Relaxed surfaces of MgHg4Te5 (I-4)

Miller indices refer to the conventional cell with roughly a = 10.3 Å, c = 6.5 Å. A slab's termination, or an adsorbate's site, needn't be the most stable one. Unless it was free, the lattice is the bulk crystal's, which may come from another functional.

A (101) slab (12 Hg, 3 Mg and 15 Te atoms), relaxed in r2SCAN+rVV10 with the first 14 atoms held:
30
Lattice="7.9694 0 0 1.3288 7.8578 0 0 0 29.9628" pbc="T T F"
Hg 1.324 3.823 11.562
Te 7.974 1.333 11.802
Hg 5.315 1.788 12.66
Te 5.325 7.166 12.963
Hg 2.651 7.631 13.754
Te 1.295 5.164 14.048
Mg 6.641 5.612 14.86
Te 5.327 3.173 15.126
Hg 2.662 3.594 15.963
Te 1.327 1.121 16.235
Hg 6.636 1.577 17.062
Te 6.645 6.945 17.303
Hg 3.987 7.4 18.16
Te 2.668 4.92 18.463
Te 6.675 1.456 7.18
Te 3.967 7.247 8.126
Hg 7.427 3.726 8.273
Hg 4.261 1.534 8.685
Mg 0.216 0.188 9.232
Te 7.961 5.747 9.864
Hg 5.004 6.112 10.429
Te 4 3.411 10.683
Hg 8.012 5.43 19.382
Te 6.504 2.99 19.499
Mg 3.868 3.42 20.537
Te 2.681 0.895 20.616
Hg 7.865 0.935 20.802
Te 8.084 6.559 21.932
Hg 5.35 6.441 21.985
Te 3.482 4.755 22.839

A (111) slab (20 Hg, 5 Mg and 25 Te atoms), relaxed in r2SCAN+rVV10 with the first 18 atoms held:
50
Lattice="12.1738 0 0 -3.4795 11.6659 0 0 0 26.1873" pbc="T T F"
Hg 3.478 2.86 11.045
Te 5.217 0.648 11.289
Hg -0.873 4.271 11.535
Te 0.864 2.047 11.752
Hg 6.95 5.703 12.01
Te 8.693 3.494 12.294
Mg 2.607 7.13 12.501
Te 4.322 4.952 12.746
Hg -1.733 8.555 12.99
Te 0.03 6.359 13.215
Hg 6.086 9.989 13.47
Te 7.824 7.778 13.714
Hg 1.734 11.401 13.96
Te 3.471 9.177 14.177
Hg 0.863 1.166 14.436
Te -0.874 10.624 14.719
Mg 8.694 2.593 14.927
Te 10.409 0.415 15.171
Te 0.245 1.324 7.296
Hg 9.861 1.868 7.516
Te 7.225 1.975 7.747
Te 3.728 3.286 8.199
Hg 1.256 4.25 8.358
Mg 6.199 4.425 8.53
Te -1.339 4.861 8.672
Te 7.224 6.79 9.308
Hg -1.913 7.366 9.398
Te 2.578 7.584 9.661
Mg 0.007 0.222 9.802
Hg 5.114 8.606 9.833
Hg 1.291 9.877 10.212
Te -1.594 9.817 10.361
Hg 7.818 1.498 10.524
Te 6.176 10.982 10.726
Te 6.044 1.917 15.531
Hg 4.312 4.288 15.548
Te 1.569 3.504 15.879
Hg -0.54 5.895 16.154
Hg 7.799 6.788 16.514
Te 9.406 4.485 16.778
Hg 3.455 8.159 16.923
Te 5.23 6.056 17.389
Mg -0.873 9.658 17.384
Hg 6.767 10.404 17.459
Hg 6.016 0.246 17.729
Hg 2.479 1.817 17.689
Te 0.862 7.544 17.784
Te 8.807 8.792 18.234
Te 4.364 10.2 18.753
Te 0.114 11.644 19.183

A (112) slab (16 Hg, 4 Mg and 20 Te atoms), relaxed in r2SCAN+rVV10 with the first 15 atoms held:
40
Lattice="7.9694 0 0 0 14.5494 0 0 0 27.359" pbc="T T F"
Hg 5.315 2.903 11.884
Te 1.295 6.553 11.893
Mg 6.641 7.275 12.474
Te 2.656 10.912 12.474
Te 3.996 0.722 13.101
Hg 7.964 11.646 13.069
Te 5.327 5.117 13.643
Hg 1.322 1.451 13.658
Te 6.645 9.432 14.232
Hg 2.662 5.824 14.258
Hg 3.987 10.178 14.854
Te 7.936 13.828 14.863
Mg 5.312 0 15.445
Te 1.327 3.637 15.445
Hg 6.636 4.372 16.039
Te 7.049 1.472 7.11
Hg 4.69 0.982 8.246
Te 2.798 13.575 8.635
Mg 0.333 0.227 9.113
Te 4.299 3.766 9.411
Te 5.427 7.725 9.926
Hg 6.197 10.266 10.108
Hg 1.916 3.957 10.606
Te 6.752 12.776 10.727
Hg 3.777 13.282 11.162
Te 0.02 2.073 11.294
Hg 3.151 8.484 11.268
Te 2.766 7.928 16.139
Hg 0.191 8.969 16.606
Te 4.093 12.353 16.678
Hg 1.324 12.448 16.868
Te 5.62 2.07 17.34
Hg 3.242 3.386 17.449
Te 6.427 6.754 17.614
Te 0.162 10.788 18.716
Mg 3.853 7.351 18.764
Hg 5.403 10.672 18.838
Hg 0.551 5.855 18.945
Te 2.848 4.902 19.798
Te 3.522 9.501 20.308

A (112) slab (24 Hg, 6 Mg and 30 Te atoms), relaxed in r2SCAN+rVV10 with the first 15 atoms held:
60
Lattice="7.9694 0 0 0 14.5494 0 0 0 33.3001" pbc="T T F"
Hg 3.987 10.178 14.854
Te 7.936 13.828 14.863
Mg 5.312 0 15.445
Te 1.327 3.637 15.445
Hg 6.636 4.372 16.039
Te 2.668 7.996 16.072
Hg 7.962 8.726 16.629
Te 3.999 12.392 16.613
Te 5.316 2.158 17.203
Hg 1.334 13.098 17.229
Hg 2.658 2.903 17.825
Te 6.607 6.553 17.834
Mg 3.983 7.275 18.416
Te 7.968 10.912 18.416
Hg 5.307 11.646 19.01
Te 7.099 1.43 7.072
Hg 4.738 0.82 8.107
Te 2.798 13.536 8.688
Mg 0.3 0.172 9.13
Te 4.168 3.761 9.131
Te 5.268 7.752 9.961
Hg 6.076 10.269 10.171
Hg 1.807 3.571 10.325
Te 6.765 12.754 10.761
Hg 3.865 13.517 11.2
Te 7.836 1.992 11.328
Hg 2.932 8.45 11.36
Hg 5.17 3.21 11.618
Te 1.224 6.332 11.753
Mg 6.634 7.248 12.405
Te 2.753 11 12.433
Te 4.048 0.922 13.128
Hg 0.08 11.624 13.103
Hg 1.324 1.449 13.668
Te 5.289 5.153 13.662
Hg 2.565 5.858 14.197
Te 6.661 9.418 14.188
Te 1.383 0.711 19.063
Hg 6.699 1.426 19.56
Te 2.631 5.115 19.552
Hg 7.939 5.906 20.232
Te 3.962 9.457 20.155
Te 5.2 13.876 20.776
Hg 1.318 10.296 20.87
Te 6.592 3.65 21.34
Mg 2.56 0.061 21.505
Hg 3.786 4.134 21.908
Te 0.087 7.984 22.092
Hg 5.423 8.941 22.507
Te 1.376 12.4 22.72
Hg 6.554 12.492 22.76
Te 2.846 2.043 23.449
Hg 0.448 3.379 23.397
Te 3.711 6.668 23.439
Te 5.48 10.773 24.621
Mg 1.205 7.318 24.679
Hg 5.797 5.837 24.815
Hg 2.776 10.605 24.846
Te 0.113 4.913 25.737
Te 0.84 9.46 26.243
